Relaxed structures from a DFT study of N on O's site in amorphous InGaZnO4 of low density (5.53 g/cm³)

They can include metastable forms and reference structures, such as a clean host or a free molecule. Learned potentials proposed many of the starting structures, and made any amorphous part.

A periodic cell (Ga24In24NO95Zn24, charge -1), relaxed in r2SCAN:
168
Lattice="13.19 0 0 0 13.19 0 0 0 13.19" pbc="T T T"
O 1.599 3.767 0.035
O 5.96 11.116 0.027
In 8.025 4.718 0.088
Zn 8.389 7.655 0.169
Zn 12.93 7.712 0.331
O 11.335 11.709 0.322
O 5.597 0.913 0.354
In 11.377 4.725 0.36
Ga 3.13 7.206 0.487
O 0.369 0.779 0.577
O 4.409 3.783 0.645
Ga 5.764 9.412 0.643
O 9.923 1.245 0.688
O 9.695 8.927 0.658
Zn 9.447 12.549 0.669
O 7.404 2.973 1.195
O 4.564 8.085 1.189
Zn 11.763 1.292 1.459
O 7.545 6.385 1.484
O 9.694 4.651 1.597
O 0.699 11.24 1.606
Zn 1.318 4.515 1.829
O 2.421 6.225 1.838
O 3.353 12.58 1.815
Ga 12.098 11.365 1.965
Zn 1.494 13.045 1.985
O 12.641 4.817 2.072
O 8.809 11.453 2.103
In 6.45 1.273 2.19
O 0.146 7.948 2.167
O 6.683 9.161 2.305
In 9.18 2.682 2.393
Ga 4.158 3.812 2.449
In 9.144 9.462 2.647
In 5.888 7.09 2.658
O 11.589 12.886 2.919
O 11.235 2.516 2.981
O 2.474 3.508 3.022
O 5.1 5.226 3.138
O 11.267 10.202 3.107
In 8.981 5.895 3.189
Ga 1.489 7.128 3.171
O 6.063 12.629 3.189
O 8.224 1.087 3.278
Zn 11.836 8.323 3.294
O 5.347 2.641 3.367
Ga 4.268 12.311 3.377
O 0.892 0.796 3.566
N 9.943 7.725 3.572
Ga 11.965 4.161 3.661
In 8.088 12.324 3.838
Ga 6.022 9.903 3.922
O 8.238 3.927 3.98
Zn 12.25 1.167 4.09
O 4.351 10.635 4.095
Ga 6.452 4.399 4.194
O 0.916 5.749 4.322
O 7.094 6.297 4.334
O 3.673 0.467 4.462
O 2.121 8.17 4.511
Zn 11.123 11.641 4.478
O 10.621 5.021 4.551
O 5.355 8.3 4.628
O 7.663 10.353 4.581
Zn 1.652 4.015 4.7
O 13.021 3.252 4.945
Ga 1.974 0.899 4.966
Zn 10.758 6.886 5.193
In 4.744 2.028 5.333
O 12.38 8.045 5.294
Zn 3.531 9.151 5.258
O 9.448 12.052 5.469
O 5.774 3.738 5.777
Zn 0.859 7.065 5.753
Ga 6.495 7.354 5.765
O 11.759 1.05 5.948
O 2.517 2.556 5.883
Zn 9.226 3.854 5.919
O 12.164 11.114 5.958
O 1.716 12.909 6.34
Ga 12.285 2.736 6.581
O 7.911 8.226 6.574
In 8.372 10.389 6.705
O 8.814 2.007 6.819
O 8.152 5.276 6.82
In 10.049 0.299 6.913
In 11.933 9.251 6.876
O 4.928 0.819 6.997
O 5.451 6.579 7.03
O 10.642 6.776 7.127
O 10.885 3.728 7.189
O 3.463 9.664 7.17
Zn 6.294 4.845 7.274
O 6.546 11.161 7.312
In 0.042 12.154 7.345
O 0.074 5.304 7.433
Ga 8.809 6.851 7.491
O 1.386 7.587 7.505
Ga 2.041 2.897 7.701
O 10.079 9.604 7.761
In 3.234 12.994 7.759
O 0.319 2.296 7.941
Ga 11.518 5.314 7.895
O 0.295 10.091 8.139
O 2.555 4.531 8.218
Ga 2.017 9.156 8.159
Zn 6.914 12.754 8.213
Zn 5.115 10.25 8.275
O 8.901 12.343 8.289
O 11.645 13.087 8.441
Zn 5.197 2.042 8.503
Ga 1.443 6.009 8.481
Zn 4.984 7.367 8.717
O 3.139 1.785 8.797
In 8.385 2.337 8.81
O 5.525 3.907 8.838
O 1.355 12.723 9.033
O 4.052 11.693 9.099
O 6.716 1.14 9.185
O 8.904 7.307 9.259
O 3.237 6.745 9.436
O 5.833 8.922 9.431
O 8.293 4.257 9.497
Ga 10.002 8.91 9.505
In 13.058 0.974 9.609
Zn 3.936 4.884 9.575
O 11.258 5.309 9.742
O 11.724 8.166 9.848
O 5.96 6.254 10.114
O 1.941 9.178 10.062
In 10.084 12.527 10.071
O 9.491 1.369 10.225
Ga 6.649 4.593 10.221
O 0.831 6.405 10.266
In 13.008 9.839 10.312
O 11.078 10.686 10.329
Zn 9.492 5.363 10.577
In 7.253 7.856 10.601
In 2.627 11.687 10.597
Ga 2.92 1.85 10.665
Ga 12.228 6.563 10.652
Ga 2.297 7.413 10.923
O 8.861 9.349 10.9
O 1.091 2.013 10.976
O 3.668 3.493 11.014
O 11.748 0.529 11.204
O 3.414 0.317 11.481
O 0.689 11.462 11.461
O 6.646 3.92 11.882
O 8.39 6.372 11.885
In 10.325 2.054 11.959
O 9.04 11.863 12.02
O 9.811 4.069 12.145
Zn 7.56 10.65 12.11
O 3.292 6.144 12.172
In 10.49 10.09 12.332
O 12.581 9.307 12.449
O 12.074 6.355 12.481
O 3.21 10.865 12.465
Zn 12.716 12.649 12.472
Ga 3.223 4.343 12.572
O 6.896 8.751 12.551
Ga 0.597 2.33 12.726
O 1.858 8.174 12.714
Zn 5.823 2.656 12.937
O 12.061 2.83 13.002
In 1.341 10.218 13.126
In 4.372 12.499 13.159

A periodic cell (Ga24In24NO95Zn24, charge -1), relaxed in HSE06:
168
Lattice="13.19 0 0 0 13.19 0 0 0 13.19" pbc="T T T"
O 1.596 3.758 0.041
O 5.949 11.097 0.008
In 8.027 4.715 0.092
Zn 8.408 7.651 0.147
Zn 12.914 7.718 0.33
O 11.347 11.698 0.321
O 5.63 0.896 0.352
In 11.377 4.718 0.37
Ga 3.142 7.208 0.478
O 0.363 0.78 0.571
O 4.392 3.752 0.643
O 9.71 8.933 0.636
Ga 5.785 9.398 0.632
O 9.925 1.232 0.687
Zn 9.456 12.53 0.669
O 7.413 2.976 1.2
O 4.594 8.063 1.166
Zn 11.755 1.276 1.463
O 7.569 6.383 1.479
O 9.699 4.646 1.604
O 0.712 11.235 1.579
Zn 1.325 4.533 1.827
O 2.421 6.25 1.834
O 3.37 12.597 1.813
Ga 12.119 11.364 1.959
Zn 1.5 13.045 1.98
O 12.64 4.8 2.076
O 8.827 11.438 2.126
In 6.454 1.275 2.189
O 0.131 7.931 2.168
O 6.687 9.152 2.297
In 9.174 2.683 2.399
Ga 4.166 3.803 2.445
In 5.911 7.081 2.639
In 9.186 9.455 2.62
O 11.62 12.883 2.917
O 11.223 2.508 2.977
O 2.484 3.536 3.026
O 5.133 5.215 3.099
O 11.287 10.212 3.106
In 8.991 5.897 3.186
Ga 1.496 7.148 3.164
O 6.069 12.643 3.188
O 8.231 1.071 3.252
Zn 11.846 8.335 3.316
O 5.337 2.622 3.36
Ga 4.279 12.318 3.373
O 0.906 0.789 3.578
N 9.94 7.73 3.564
Ga 11.94 4.15 3.651
In 8.081 12.319 3.837
Ga 6.021 9.888 3.906
O 8.238 3.925 3.981
Zn 12.264 1.177 4.091
O 4.363 10.64 4.078
Ga 6.458 4.404 4.187
O 0.961 5.788 4.34
O 7.094 6.295 4.322
O 3.676 0.456 4.472
O 10.615 5.034 4.531
O 2.098 8.239 4.478
Zn 11.121 11.655 4.473
O 5.351 8.29 4.606
O 7.628 10.376 4.599
Zn 1.642 4.03 4.694
O 13.009 3.273 4.939
Ga 1.981 0.884 4.977
Zn 10.758 6.887 5.197
In 4.724 2.037 5.323
O 12.361 8.071 5.323
Zn 3.529 9.174 5.251
O 9.438 12.049 5.469
Zn 0.881 7.135 5.734
Ga 6.48 7.347 5.75
O 5.746 3.746 5.751
O 11.728 1.083 5.935
O 2.504 2.549 5.88
Zn 9.198 3.844 5.954
O 12.166 11.16 5.969
O 1.723 12.908 6.36
O 7.902 8.212 6.548
Ga 12.276 2.753 6.577
In 8.352 10.357 6.679
O 8.113 5.267 6.829
In 10.056 0.295 6.908
O 8.817 1.993 6.865
In 11.919 9.309 6.864
O 4.897 0.851 6.989
O 5.44 6.595 7.025
O 10.605 6.752 7.123
O 10.876 3.737 7.182
O 3.459 9.649 7.178
Zn 6.246 4.846 7.263
O 6.583 11.143 7.375
In 0.061 12.153 7.368
O 0.048 5.29 7.47
Ga 8.781 6.838 7.481
O 1.408 7.569 7.503
Ga 2.033 2.893 7.695
O 10.067 9.605 7.748
In 3.237 13.013 7.769
O 0.311 2.301 7.932
Ga 11.495 5.316 7.905
O 0.291 10.086 8.131
O 2.537 4.526 8.21
Ga 2.014 9.141 8.162
Zn 5.107 10.25 8.299
O 8.943 12.382 8.32
Zn 6.972 12.731 8.272
O 11.669 13.104 8.431
Zn 5.203 2.037 8.506
Ga 1.423 5.998 8.482
Zn 4.98 7.356 8.734
O 3.128 1.791 8.802
In 8.387 2.301 8.847
O 5.516 3.906 8.847
O 1.354 12.744 9.042
O 4.022 11.696 9.095
O 6.708 1.131 9.203
O 8.875 7.325 9.234
O 8.284 4.218 9.512
O 3.233 6.728 9.452
O 5.824 8.915 9.452
Ga 9.992 8.887 9.487
In 13.063 0.992 9.601
Zn 3.911 4.863 9.572
O 11.239 5.323 9.75
O 11.71 8.169 9.867
O 5.986 6.252 10.107
O 1.913 9.153 10.054
In 10.12 12.538 10.079
Ga 6.646 4.587 10.225
O 9.486 1.357 10.269
O 0.818 6.403 10.267
In 13.008 9.831 10.309
O 11.101 10.706 10.334
Zn 9.486 5.312 10.595
In 7.258 7.854 10.595
In 2.626 11.727 10.607
Ga 2.912 1.853 10.667
Ga 12.219 6.562 10.66
Ga 2.285 7.404 10.922
O 8.881 9.341 10.892
O 1.088 2.009 10.983
O 3.654 3.489 11.02
O 11.764 0.544 11.193
O 0.695 11.452 11.447
O 3.429 0.332 11.485
O 6.644 3.932 11.893
O 8.397 6.358 11.881
In 10.33 2.047 11.98
O 9.052 11.846 12.022
Zn 7.561 10.648 12.094
O 9.809 4.05 12.172
O 3.275 6.131 12.181
In 10.499 10.094 12.312
O 12.593 9.308 12.441
O 12.068 6.343 12.489
O 6.915 8.749 12.539
O 3.202 10.9 12.456
Zn 12.72 12.643 12.459
Ga 3.214 4.336 12.577
Ga 0.588 2.331 12.728
O 1.885 8.188 12.707
Zn 5.829 2.653 12.943
O 12.058 2.837 12.998
In 1.351 10.218 13.101
In 4.385 12.502 13.162
